Relaxed structures: amorphous SiO2/HfO2 with an oxide layer of 50% Ge and 50% V

Each slab has the added oxide between SiO2 below and HfO2 above. Learned potentials melted, quenched and relaxed it. DFT then relaxed only its middle, for up to 12 steps.

A slab (Ge4Hf24O114Si24V4), relaxed in r2SCAN:
170
Lattice="10.5 0 0 0 10.5 0 0 0 30" pbc="T T F"
O 3.533 9.895 5.437
O 1.272 0.677 5.526
O 3.287 2.171 5.493
O 3.229 7.18 5.787
O 9.991 2.781 5.88
Si 2.821 0.724 6.04
O 2.45 4.68 6.004
O 9.232 0.253 6.229
O 5.011 3.895 6.181
Si 0.002 1.269 6.287
O 7.404 2.807 6.337
Si 3.462 3.5 6.4
Si 3.416 8.642 6.468
Si 2.376 6.126 6.698
Si 8.826 3.444 6.808
O 8.62 5.064 6.907
O 0.836 6.633 6.86
Si 6.089 3.212 7.184
O 1.993 8.897 7.264
O 4.726 8.61 7.401
O 7.237 9.408 7.355
Si 8.752 9.887 7.529
O 3.221 0.674 7.646
O 6.768 6.92 7.601
O 9.786 8.64 7.701
O 0.48 1.343 7.847
Si 0.744 7.982 7.79
O 5.498 1.942 8.006
O 3.233 3.182 7.999
Si 7.53 5.58 8.023
Si 6.188 8.374 8.019
O 6.457 4.384 8.236
O 3.021 6.167 8.213
O 9.069 2.975 8.35
Si 3.953 1.817 8.548
O 8.807 0.345 8.848
Si 9.789 1.639 8.907
O 1.044 7.548 9.311
O 8.219 5.717 9.461
Si 2.455 6.794 9.602
O 6.069 8.53 9.628
O 3.484 7.947 10.065
O 3.939 1.848 10.173
O 10.494 1.786 10.349
Si 4.994 7.891 10.642
O 2.197 5.692 10.755
O 10.211 5.124 10.925
Si 8.613 5.218 10.93
O 5.307 6.31 10.893
O 6.204 1.979 11.494
O 8.033 3.811 11.524
Si 4.642 2.373 11.562
Si 0.912 5.772 11.768
Si 10.271 1.21 11.853
O 4.532 3.99 11.885
O 8.153 6.437 11.884
O 8.659 1.217 12.018
O 0.368 10.188 11.966
O 0.656 7.358 12.069
O 4.95 8.691 12.055
Si 7.58 2.406 12.224
Si 4.872 5.525 12.258
O 3.968 1.645 12.834
Si 0.779 8.817 12.764
O 0.422 2.242 12.929
O 3.63 6.357 12.954
O 1.042 4.855 13.091
Ge 3.813 8.083 13.25
O 2.322 8.972 13.245
O 6.093 5.732 13.316
Si 7.5 6.542 13.345
O 7.431 8.153 13.697
O 7.397 2.547 13.83
Si 0.798 3.488 13.931
O 10.248 8.744 14.018
O 8.475 5.85 14.411
Hf 3.689 1.97 14.734
O 2.169 3.136 14.697
V 8.662 8.96 14.699
O 4.541 8.317 14.805
O 8.405 0.023 14.89
O 10.171 3.686 15.114
Ge 6.79 1.874 15.322
O 5.974 0.264 15.376
O 5.294 2.78 15.482
O 0.408 6.425 15.636
O 3.321 0.252 15.691
Ge 9.186 6.3 15.936
V 4.67 9.698 15.878
O 8.652 8.035 16.203
O 0.079 1.446 16.352
O 7.958 2.132 16.621
V 9.718 2.735 16.58
O 2.959 5.651 16.751
V 1.694 6.726 16.813
O 2.135 8.368 16.977
O 8.65 5.157 17.075
O 4.762 9.097 17.383
O 9.867 3.039 18.328
O 1.082 6.279 18.328
O 6.807 0.104 18.645
O 4.534 3.951 18.615
O 6.732 7.215 18.635
O 9.29 0.023 18.76
O 1.611 0.304 18.786
O 3.97 0.5 18.777
O 9.256 7.231 18.849
Hf 2.921 9.112 18.765
O 2.019 3.231 18.879
O 7.268 3.648 18.915
O 3.717 7.124 18.942
Hf 8.008 1.754 19.028
Hf 3 5.146 18.958
Hf 7.954 5.576 18.989
Hf 7.977 8.881 19.124
Ge 2.675 1.662 19.466
O 1.291 8.645 19.983
Hf 5.435 0.171 20.213
Hf 0.329 3.488 20.245
Hf 5.595 3.706 20.23
Hf 0.2 6.946 20.22
Hf 5.325 7.166 20.196
Hf 0.156 10.497 20.212
O 6.57 1.835 20.485
O 1.397 5.235 20.451
O 9.339 5.208 20.518
O 6.559 5.515 20.498
O 6.547 8.897 20.532
O 9.298 1.89 20.631
O 4.024 9.024 20.58
O 1.326 1.744 20.743
O 4.007 1.991 20.683
O 4.076 5.329 20.713
O 9.298 8.876 20.74
O 5.182 0.117 22.333
O 10.433 0.107 22.348
O 5.183 3.614 22.334
O 5.184 7.115 22.33
O 10.435 3.608 22.35
O 10.435 7.111 22.351
O 2.655 0.111 22.529
O 7.907 0.12 22.54
O 2.657 3.614 22.532
O 7.909 3.617 22.539
O 2.654 7.114 22.527
O 7.911 7.118 22.539
Hf 3.774 1.863 22.815
Hf 9.025 1.867 22.834
Hf 3.773 5.366 22.814
Hf 9.026 5.366 22.835
Hf 3.773 8.863 22.812
Hf 9.025 8.869 22.833
Hf 1.193 0.109 23.927
Hf 6.434 0.119 23.922
Hf 1.194 3.61 23.929
Hf 6.435 3.617 23.922
Hf 1.193 7.111 23.929
Hf 6.435 7.118 23.919
O 2.345 1.86 24.346
O 5.144 1.87 24.29
O 10.402 1.86 24.303
O 2.341 5.365 24.347
O 5.142 5.371 24.288
O 10.398 5.359 24.308
O 2.342 8.858 24.347
O 5.143 8.868 24.286
O 10.398 8.867 24.306
O 7.585 1.87 24.357
O 7.583 5.368 24.352
O 7.582 8.87 24.352

A slab (Ge4Hf24O114Si24V4), relaxed in r2SCAN:
170
Lattice="10.5 0 0 0 10.5 0 0 0 29" pbc="T T F"
O 6.418 1.572 5.032
O 4.098 6.416 5.033
O 6.151 4.342 5.058
O 1.29 6.825 5.077
O 8.534 3.008 5.205
O 9.166 7.465 5.178
O 7.341 9.453 5.339
O 0.769 2.7 5.604
Si 6.956 3.012 5.601
O 6.619 6.899 5.609
O 4.811 10.078 5.597
O 10.021 4.987 5.667
Si 5.498 5.743 5.665
Si 6.309 0.128 5.791
Si 10.364 6.546 5.808
Si 2.75 7.057 5.772
Si 7.791 7.989 5.892
Si 9.867 3.431 6.013
O 2.774 8.665 6.003
O 2.642 0.963 6.062
Si 3.431 10.082 6.426
Si 2.055 2.389 6.56
O 3.116 3.634 6.581
O 6.863 2.955 7.235
O 5.06 5.32 7.172
O 2.64 6.227 7.166
O 6.517 0.387 7.376
O 10.346 6.828 7.419
Si 3.524 4.917 7.525
O 8.091 8.083 7.5
O 9.66 3.035 7.587
O 3.594 10.123 8.032
O 1.585 2.335 8.118
Si 6.589 1.735 8.262
Si 9.029 7.041 8.339
O 8.13 5.674 8.513
Si 0.203 2.799 8.82
O 5.173 1.995 8.973
O 3.444 4.637 9.105
O 7.739 1.442 9.366
Si 3.763 9.634 9.542
O 0.2 4.222 9.61
O 5.152 8.817 9.587
O 9.431 7.573 9.819
O 5.994 4.57 9.853
Si 7.283 5.531 9.921
O 10.459 1.682 9.974
O 2.59 8.71 10.192
Si 4.449 4.485 10.365
O 3.787 0.448 10.498
Si 4.795 1.699 10.525
O 6.772 6.983 10.467
O 7.406 9.576 10.697
Si 7.531 0.693 10.806
Si 6.216 8.469 10.758
O 8.372 4.846 10.908
Si 9.978 4.584 11.021
O 4.151 3.056 11.086
O 6.129 1.294 11.327
Si 9.874 7.403 11.382
O 4.233 5.626 11.473
O 0.134 5.967 11.536
Si 10.163 1.767 11.58
O 0.431 8.593 11.7
Si 2.04 8.552 11.706
O 8.729 1.066 11.799
O 10.161 3.329 12.015
O 5.407 8.598 12.177
O 0.75 1.009 12.466
O 8.666 7.377 12.483
O 2.555 7.316 12.553
O 2.69 9.839 12.585
V 3.456 5.861 13.056
O 2.507 4.631 13.26
Ge 4.529 9.583 13.315
Si 1.754 0.396 13.547
O 5.006 0.706 13.537
O 7.527 4.996 13.955
V 8.464 6.479 14.039
O 4.842 5.809 14.15
O 2.703 1.437 14.253
O 5.682 3.025 14.351
O 8.909 9.482 14.549
O 1.079 9.921 14.618
O 9.978 6.141 14.689
O 4.037 8.819 14.705
Ge 5.989 4.666 14.83
V 4.416 1.872 14.851
O 7.554 7.26 15.166
O 2.34 6.826 15.503
V 10.113 9.571 15.575
O 3.55 3.278 15.699
O 0.803 4.492 16.104
Ge 0.782 6.341 16.062
O 4.896 1.05 16.184
O 0.011 7.997 16.393
O 6.078 4.981 16.546
O 9.903 0.377 16.623
Hf 3.447 8.299 16.574
Ge 2.288 3.791 16.746
O 5.312 8.062 16.973
Hf 6.961 7.094 17.178
O 3.12 4.964 17.795
O 8.223 8.372 17.812
O 3.29 9.953 17.792
O 1.385 2.683 17.854
O 0.58 6.117 17.933
O 8.59 5.647 18.067
O 9.188 2.561 18.199
O 2.603 7.598 18.203
Hf 4.81 0.694 18.382
O 4.131 2.55 18.377
Hf 10.496 0.903 18.548
Hf 10.193 4.285 18.481
Hf 5.059 4.481 18.452
Hf 10.007 7.779 18.639
O 0.532 9.479 18.639
O 6.668 0.987 18.857
O 6.019 6.261 18.877
O 6.601 3.829 19.526
Hf 7.869 2.218 19.746
Hf 2.395 6.174 19.702
Hf 2.407 9.217 19.69
O 1.556 0.952 19.775
Hf 2.556 2.678 19.785
O 1.246 4.276 19.829
Hf 7.674 5.705 19.902
O 9.288 0.815 20.142
O 3.994 0.509 20.17
O 9.085 4.177 20.216
O 3.896 4.379 20.191
O 8.892 7.318 20.212
O 1.05 7.57 20.174
O 3.718 7.675 20.305
O 2.654 2.397 21.884
O 7.904 2.397 21.887
O 2.654 5.899 21.885
O 7.904 5.897 21.887
O 2.655 9.396 21.884
O 7.905 9.395 21.886
O 5.183 2.396 22.082
O 10.432 2.394 22.087
O 5.183 5.895 22.081
O 10.432 5.893 22.085
O 5.183 9.396 22.081
O 10.433 9.394 22.084
Hf 4.072 0.647 22.369
Hf 9.322 0.642 22.372
Hf 4.071 4.146 22.367
Hf 9.32 4.143 22.373
Hf 4.07 7.646 22.367
Hf 9.32 7.643 22.372
Hf 1.408 2.393 23.472
Hf 6.657 2.394 23.472
Hf 1.408 5.893 23.472
Hf 6.657 5.895 23.472
Hf 1.409 9.392 23.471
Hf 6.656 9.395 23.471
O 2.705 0.645 23.841
O 7.954 0.644 23.844
O 2.703 4.145 23.84
O 7.953 4.146 23.846
O 2.704 7.646 23.843
O 7.953 7.646 23.846
O 0.263 0.642 23.897
O 5.512 0.646 23.894
O 0.262 4.144 23.9
O 5.512 4.147 23.895
O 0.264 7.643 23.896
O 5.512 7.646 23.893

A slab (Ge4Hf24O114Si24V4), relaxed in r2SCAN:
170
Lattice="10.5 0 0 0 10.5 0 0 0 30" pbc="T T F"
O 2.559 4.74 5.438
O 5.259 4.156 5.508
O 4.433 6.752 5.452
O 10.474 4.151 5.775
Si 4.066 5.213 5.886
O 2.59 8.597 5.885
O 5.133 9.379 5.948
O 5.955 1.586 5.993
O 7.864 3.404 6.186
O 10.284 9.016 6.163
Si 4.122 8.143 6.291
Si 6.244 3.152 6.372
Si 1.242 4.993 6.39
O 0.971 6.608 6.421
O 7.634 10.082 6.449
Si 6.064 0.06 6.606
Si 1.165 8.214 6.592
Si 9.262 3.897 6.85
Si 8.955 9.348 7.088
O 3.843 5.244 7.485
O 9.126 5.378 7.492
O 8.441 7.936 7.662
O 5.896 3.523 7.918
O 1.379 4.453 7.941
O 4.256 7.725 7.889
O 5.434 0.229 8.106
O 9.848 2.943 8.064
O 1.408 8.662 8.125
O 6.817 6.023 8.266
Si 8.358 6.497 8.342
O 9.446 10.3 8.302
Si 3.867 6.323 8.679
Si 0.545 3.571 9.039
Si 6.134 4.733 8.979
O 7.493 1.012 9.55
O 2.483 6.661 9.469
Si 5.924 0.583 9.601
Si 1.825 8.152 9.559
O 4.838 5.456 9.678
Si 8.794 0.062 9.784
O 1.559 2.522 9.776
O 8.949 6.508 9.846
O 7.172 4.067 10.011
O 10.326 4.363 10.237
O 2.913 9.082 10.304
O 5.115 1.778 10.365
O 0.424 8.292 10.39
O 5.73 9.724 10.438
O 8.261 9.234 10.545
O 9.802 0.758 10.879
Si 9.572 5.564 11
Si 1.935 2.197 11.335
Si 6.843 8.855 11.289
O 6.59 7.316 11.425
Si 7.406 3.86 11.586
O 2.222 0.642 11.674
Si 4.843 2.439 11.831
O 3.299 2.968 11.812
Si 2.712 9.615 11.814
O 8.294 2.555 11.947
O 0.198 6.297 11.93
O 8.411 5.057 12.03
Si 0.316 7.917 11.96
Si 9.688 1.776 12.143
O 0.6 2.589 12.198
O 5.913 3.623 12.197
O 1.619 8.665 12.56
O 4.025 9.464 12.721
O 6.713 9.654 12.761
O 9.549 8.308 12.944
O 5.087 1.329 13
Si 5.311 10.252 13.27
O 9.562 1.174 13.68
Ge 9.657 7.79 14.593
O 0.919 7.828 14.885
O 5.267 9.991 14.903
Ge 9.135 2.004 15.135
O 7.332 2.257 15.146
O 9.133 6.357 15.388
O 9.698 3.585 15.579
O 8.903 9.033 15.569
O 2.395 0.503 15.922
O 6.918 4.916 15.934
O 3.288 5.219 15.897
V 6.516 3.335 16.256
O 9.785 1.051 16.485
Ge 1.449 7.768 16.501
V 5.783 9.876 16.535
O 7.166 0.135 16.744
Hf 8.97 4.987 16.777
O 3.104 8.289 16.878
Ge 9.551 9.889 16.915
O 5.031 2.921 17.053
O 0.97 6.178 17.122
V 2.378 5.025 17.175
O 5.967 8.28 17.224
V 2.661 10.229 17.245
O 0.79 9.277 17.266
O 7.697 3.298 17.54
O 1.851 3.433 17.458
O 4.476 0.148 17.555
O 8.938 6.335 18.509
Hf 4.467 7.557 18.538
O 8.908 9.37 18.462
O 9.907 3.995 18.58
O 3.193 5.821 18.601
O 2.308 0.867 18.702
Hf 4.493 2.082 18.888
O 6.14 6.282 18.861
O 6.399 1.126 19.014
O 9.68 1.426 19.137
Hf 0.93 2.598 19.178
Hf 7.647 7.781 19.191
Hf 7.936 2.485 19.378
O 3.228 8.767 19.471
O 5.76 3.415 19.729
O 5.78 8.637 19.732
O 3.042 3.254 19.77
Hf 9.714 5.299 20.235
Hf 9.654 10.32 20.44
Hf 2.548 5.12 20.526
Hf 6.239 5.159 20.493
O 0.713 9.191 20.482
Hf 2.389 10.204 20.51
Hf 6.278 10.363 20.547
O 0.789 3.946 20.623
O 8.09 4.048 20.581
O 4.375 0.824 20.739
O 8.003 9.15 20.713
O 0.956 1.234 20.937
O 4.386 6.106 20.936
O 0.943 6.369 20.852
O 7.901 6.529 20.881
O 7.909 1.193 21.019
O 2.656 5.238 22.593
O 6.158 5.239 22.594
O 9.659 5.238 22.592
O 2.658 10.487 22.595
O 6.156 10.488 22.595
O 9.659 10.488 22.595
O 2.658 2.513 22.787
O 6.158 2.514 22.789
O 9.655 2.514 22.787
O 2.657 7.765 22.785
O 6.157 7.765 22.788
O 9.657 7.764 22.787
Hf 0.906 1.399 23.077
Hf 4.407 1.398 23.078
Hf 7.906 1.399 23.078
Hf 0.906 6.649 23.075
Hf 4.407 6.65 23.076
Hf 7.907 6.65 23.076
Hf 2.658 3.984 24.176
Hf 6.158 3.985 24.177
Hf 9.657 3.985 24.176
Hf 2.657 9.234 24.177
Hf 6.158 9.235 24.178
Hf 9.658 9.234 24.178
O 0.906 5.279 24.55
O 4.406 5.279 24.55
O 7.909 5.278 24.549
O 0.908 0.029 24.552
O 4.407 0.028 24.553
O 7.907 0.027 24.552
O 0.906 2.837 24.599
O 4.407 2.838 24.602
O 7.907 2.837 24.605
O 0.908 8.086 24.601
O 4.406 8.087 24.602
O 7.908 8.086 24.604

A slab (Ge4Hf24O114Si24V4), relaxed in r2SCAN:
170
Lattice="10.5 0 0 0 10.5 0 0 0 29" pbc="T T F"
O 8.712 0.802 5.003
O 0.924 1.578 5.117
O 3.571 0.845 5.17
O 9.361 3.34 5.245
O 3.072 6.178 5.158
O 2.744 3.464 5.258
O 8.337 8.736 5.444
O 6.132 10.405 5.401
Si 9.87 1.815 5.582
O 0.664 5.128 5.566
O 4.128 8.732 5.628
Si 2.43 1.911 5.686
O 8.807 6.131 5.654
Si 7.721 10.218 5.746
Si 2.249 4.91 5.807
Si 4.583 10.281 5.927
Si 9.651 4.77 5.988
Si 3.612 7.319 6.215
Si 8.448 7.494 6.484
O 4.711 6.505 7.093
O 9.931 1.533 7.186
O 7.008 7.413 7.178
O 2.352 7.602 7.224
O 2.51 1.845 7.314
O 2.392 4.998 7.432
O 7.852 10.403 7.359
O 4.439 0.126 7.53
O 9.295 4.494 7.561
O 9.434 7.773 7.762
O 7.606 2.42 7.855
O 6.715 4.896 7.943
Si 8.604 1.15 8.039
Si 6.062 6.389 7.953
Si 3.667 1.329 8.332
Si 7.96 3.932 8.313
Si 2.115 6.365 8.263
O 4.771 2.489 8.708
O 0.637 6.22 8.851
Si 9.857 7.119 9.177
O 8.839 0.595 9.49
O 3.015 6.785 9.547
O 5.852 6.815 9.485
O 3.16 0.774 9.754
O 7.358 3.616 9.859
O 8.755 6.12 9.867
Si 5.723 3.111 9.968
O 10.2 8.233 10.294
O 0.791 0.11 10.377
O 4.944 4.49 10.425
Si 9.826 0.659 10.731
Si 5.492 5.971 10.824
Si 2.296 0.136 10.955
O 9.928 2.244 11.016
Si 3.014 7.447 11.021
O 5.862 2.028 11.195
O 2.826 9.072 11.159
Si 8.412 5.931 11.464
O 4.45 6.943 11.642
O 6.835 5.783 11.697
Si 9.747 8.587 11.832
O 9.183 10.114 11.817
O 1.891 6.634 11.882
O 9.244 4.674 12.07
O 8.806 7.321 12.226
O 2.256 1.121 12.265
Si 9.469 3.075 12.327
Si 6.461 2.19 12.718
O 8.076 2.401 12.785
O 0.429 8.642 12.941
O 5.742 3.55 13.23
O 0.243 2.839 13.304
Ge 1.297 7.207 13.414
Si 1.554 1.851 13.585
O 6.117 0.957 13.709
O 5.563 8.861 14.015
O 5.565 6.176 14.1
O 0.35 6.118 14.335
O 2.566 2.774 14.439
O 2.733 7.649 14.375
V 4.665 7.598 14.443
O 1.008 0.653 14.502
Ge 6.124 4.562 14.576
O 7.804 4.48 14.95
V 5.727 0.256 15.328
O 4.152 0.108 15.43
O 8.195 7.255 15.381
Hf 9.284 5.67 15.482
O 8.911 9.989 15.572
O 4.98 4.171 15.797
Hf 3.136 3.739 16.074
O 4.523 7.711 16.131
Hf 0.163 0.155 16.156
O 2.362 5.47 16.325
O 6.049 1.52 16.41
O 0.835 8.732 16.439
Ge 8.146 8.659 16.394
Hf 2.417 7.45 16.574
O 6.509 9.337 16.61
O 0.124 1.997 17.045
O 9.949 5.189 17.215
O 8.975 7.982 17.837
O 3.415 2.976 17.895
O 3.047 8.647 18.06
O 9.54 0.018 18.199
O 1.405 0.138 18.165
O 6.609 6.824 18.16
Hf 5.249 8.537 18.21
O 4.616 0.058 18.321
O 5.965 3.984 18.288
O 1.167 6.931 18.295
Hf 5.388 1.955 18.37
O 4.251 6.632 18.416
Hf 0.317 8.848 18.622
V 0.331 1.653 18.762
Ge 0.315 5.268 18.774
O 0.761 3.489 18.899
V 5.68 5.437 19.043
O 6.99 1.449 19.28
O 6.918 8.979 19.498
Hf 3.029 10.407 19.637
Hf 8.056 7.177 19.662
Hf 8.193 0.052 19.77
Hf 2.71 3.448 19.807
Hf 2.816 7.135 19.793
O 1.795 5.32 19.931
O 9.586 5.769 19.914
O 1.768 1.608 19.953
O 9.677 1.616 20.088
O 4.257 1.881 20.141
O 1.665 8.846 20.144
O 4.285 5.044 20.185
O 4.308 8.709 20.2
O 9.479 8.753 20.206
O 6.84 5.59 20.253
O 8.377 0.047 21.849
O 3.125 3.54 21.841
O 8.38 3.558 21.841
O 3.131 7.029 21.847
O 8.383 7.058 21.84
O 3.124 0.052 21.851
O 5.649 0.05 22.045
O 5.654 3.549 22.029
O 0.402 3.551 22.043
O 5.655 7.045 22.03
O 0.409 7.052 22.04
O 0.403 0.049 22.055
Hf 4.533 1.801 22.331
Hf 9.79 1.801 22.334
Hf 4.534 5.296 22.325
Hf 9.79 5.304 22.326
Hf 4.541 8.795 22.329
Hf 9.79 8.799 22.338
Hf 1.875 0.047 23.439
Hf 7.121 0.051 23.429
Hf 1.874 3.547 23.43
Hf 7.118 3.553 23.421
Hf 1.873 7.043 23.432
Hf 7.123 7.049 23.422
O 3.164 1.8 23.807
O 8.41 1.807 23.795
O 3.163 5.287 23.801
O 8.41 5.308 23.792
O 3.165 8.791 23.795
O 8.413 8.8 23.805
O 0.723 1.802 23.864
O 5.971 1.806 23.854
O 0.72 5.301 23.859
O 5.969 5.3 23.851
O 0.725 8.793 23.869
O 5.974 8.797 23.853

A slab (Ge4Hf24O114Si24V4), relaxed in r2SCAN:
170
Lattice="10.5 0 0 0 10.5 0 0 0 30" pbc="T T F"
O 4.519 5.859 5.386
O 6.736 7.377 5.525
O 4.384 8.617 5.488
O 4.951 3.143 5.721
O 5.227 0.574 5.923
O 8.844 5.83 5.863
Si 5.155 7.275 5.909
O 8.979 3.137 6.062
O 2.621 10.382 6.175
O 0.638 4.596 6.32
Si 4.517 4.554 6.377
Si 4.161 9.939 6.394
Si 8.043 7.101 6.46
O 9.036 8.365 6.522
O 8.569 0.456 6.569
O 1.422 2.11 6.63
Si 9.541 4.578 6.579
Si 5.426 1.963 6.738
Si 8.461 1.982 7.084
O 3.075 4.313 7.07
Si 1.598 0.597 7.211
Si 1.624 3.633 7.184
O 6.899 2.22 7.303
Si 9.264 9.726 7.358
O 0.322 10.137 7.403
O 5.689 4.797 7.484
O 5.017 7.252 7.535
O 7.51 6.721 7.957
O 4.37 9.854 8.034
O 4.508 1.939 8.091
O 9.303 4.631 8.212
Si 6.006 6.187 8.256
O 9.339 2.092 8.465
O 2.257 0.732 8.689
O 1.1 3.578 8.737
O 8.564 9.489 8.826
Si 3.866 0.668 8.875
Si 10.008 3.449 9.097
O 5.834 6.064 9.817
O 4.358 0.533 10.375
Si 9.043 9.126 10.366
O 10.309 8.063 10.528
O 9.49 3.683 10.612
O 2.196 9.042 10.998
O 9.565 0.013 11.058
O 7.724 8.597 11.137
O 4.961 8.626 11.157
O 6.875 4.218 11.341
Si 5.857 5.492 11.307
O 1.936 6.403 11.399
Si 1.174 7.88 11.447
Ge 3.665 9.858 11.49
O 4.322 5.039 11.597
Si 8.306 3.58 11.763
Si 6.332 8.326 11.945
O 2.683 1.211 12.004
O 8.167 1.989 12.126
Si 1.731 2.369 12.222
Si 2.872 5.356 12.227
Si 9.444 0.997 12.319
O 2.062 3.913 12.289
O 6.321 6.707 12.29
O 0.196 2.062 12.422
O 0.731 8.024 13
O 8.747 4.382 13.079
O 3.781 9.818 13.229
O 6.362 9.291 13.283
O 9.483 0.164 13.679
O 3.118 5.873 13.755
Si 5.148 10.111 14.021
O 5.409 1.253 14.061
O 5.203 4.132 14.439
O 0.013 5.849 14.416
Si 0.341 7.429 14.442
Ge 9.246 4.696 14.699
Ge 4.325 5.56 14.99
O 9.634 8.379 15.001
Si 9.773 9.993 15.122
V 5.535 2.57 15.201
O 5.298 6.853 15.523
O 1.55 7.529 15.513
O 4.908 9.697 15.53
O 9.685 3.297 15.613
O 8.009 5.593 15.551
O 0.772 10.312 15.715
O 7.094 2.52 15.808
O 8.741 0.171 16.148
O 2.114 2.135 16.118
O 4.517 2.547 16.513
O 3.394 5.182 16.515
Hf 8.8 1.998 16.826
V 1.463 0.928 16.932
Hf 5.365 8.404 16.892
Ge 7.372 5.689 17.146
Hf 2.033 6.67 17.144
O 6.109 4.482 17.437
O 0.6 5.153 17.575
O 6.988 7.309 17.595
O 3.476 8.027 17.553
O 0.087 1.585 17.716
O 6.532 9.86 17.689
Hf 4.058 3.863 18.1
O 2.434 0.368 18.355
O 8.318 5.126 18.57
O 1.23 8.01 18.596
O 8.228 2.328 18.776
O 5.28 2.471 19.024
O 2.18 3.102 18.951
O 9.108 7.694 19.018
V 1.185 4.611 19.066
O 2.531 5.64 19.066
Hf 7.386 8.973 19.153
O 5.262 8.244 19.252
Hf 6.85 3.834 19.399
Hf 3.157 8.824 19.455
O 9.291 10.058 19.524
O 4.952 4.992 19.559
V 0.05 8.694 19.694
Hf 2.026 1.322 20.333
O 0.002 4.944 20.26
O 6.974 0.02 20.434
Hf 8.856 6.216 20.447
O 1.239 9.812 20.358
O 3.804 10.428 20.422
Hf 8.745 1.268 20.476
Hf 5.31 1.2 20.596
Hf 5.394 6.643 20.574
O 0.128 1.984 20.85
O 7.153 5.195 20.833
O 7.208 7.676 20.9
O 7.081 2.493 21.037
O 3.592 7.585 20.972
O 10.459 7.628 21.025
O 3.585 2.358 21.075
O 1.861 6.446 22.646
O 8.853 6.442 22.647
O 1.865 1.189 22.671
O 5.357 1.187 22.673
O 8.852 1.187 22.673
O 5.354 6.441 22.651
O 1.863 8.973 22.845
O 5.366 8.97 22.848
O 8.861 8.971 22.846
O 1.861 3.716 22.856
O 5.357 3.714 22.867
O 8.857 3.713 22.862
Hf 0.112 7.856 23.125
Hf 3.613 7.853 23.126
Hf 7.112 7.852 23.129
Hf 0.11 2.601 23.154
Hf 3.608 2.598 23.159
Hf 7.106 2.6 23.16
Hf 1.86 5.194 24.235
Hf 5.357 5.194 24.242
Hf 8.858 5.194 24.238
Hf 1.864 10.432 24.249
Hf 5.364 10.432 24.252
Hf 8.862 10.431 24.25
O 0.111 1.227 24.624
O 3.611 1.226 24.633
O 7.106 1.228 24.634
O 0.108 6.486 24.597
O 3.606 6.485 24.604
O 7.106 6.486 24.605
O 0.111 4.046 24.672
O 3.605 4.043 24.679
O 7.109 4.046 24.677
O 0.113 9.283 24.663
O 3.615 9.282 24.663
O 7.115 9.283 24.668
